Relaxed structures from a DFT study of gaseous YCl2I; name: dichloroiodoyttrium

They can include metastable forms and fragments. An ion may have rearranged or come apart. Learned potentials proposed many of the starting structures.

The neutral form of YCl2I (2 Cl, 1 I and 1 Y atoms, singlet), relaxed in ωB97X-D3(BJ):
4
pbc="F F F"
Y 0.042 0.031 -0.061
Cl 1.174 -1.384 -1.675
Cl 0.039 2.437 -0.377
I -1.255 -1.084 2.113

The cation of YCl2I (2 Cl, 1 I and 1 Y atoms, charge +1, doublet), relaxed in ωB97X-D3(BJ):
4
pbc="F F F"
Y 0.143 0.222 -0.898
Cl -1.852 -0.67 0.15
Cl 0.878 2.339 -0.179
I 0.831 -1.891 0.928

The anion of YCl2I (2 Cl, 1 I and 1 Y atoms, charge -1, doublet), relaxed in ωB97X-D3(BJ):
4
pbc="F F F"
Y -0.279 0.012 -0.274
Cl 1.286 -1.399 -1.621
Cl 0.165 2.473 -0.317
I -1.171 -1.086 2.212

The neutral form of YClI (1 Cl, 1 I and 1 Y atoms, doublet), relaxed in ωB97X-D3(BJ):
3
pbc="F F F"
Y 0.046 -0.702 0.056
Cl 2.183 0.164 0.781
I -2.23 0.538 -0.837

The cation of YClI (1 Cl, 1 I and 1 Y atoms, charge +1, singlet), relaxed in ωB97X-D3(BJ):
3
pbc="F F F"
Y 0.068 -0.902 0.073
Cl 1.924 0.367 0.711
I -1.992 0.535 -0.784

The anion of YClI (1 Cl, 1 I and 1 Y atoms, charge -1, singlet), relaxed in ωB97X-D3(BJ):
3
pbc="F F F"
Y 0.106 0.022 0.045
Cl 2.422 -0.251 0.915
I -2.528 0.229 -0.96
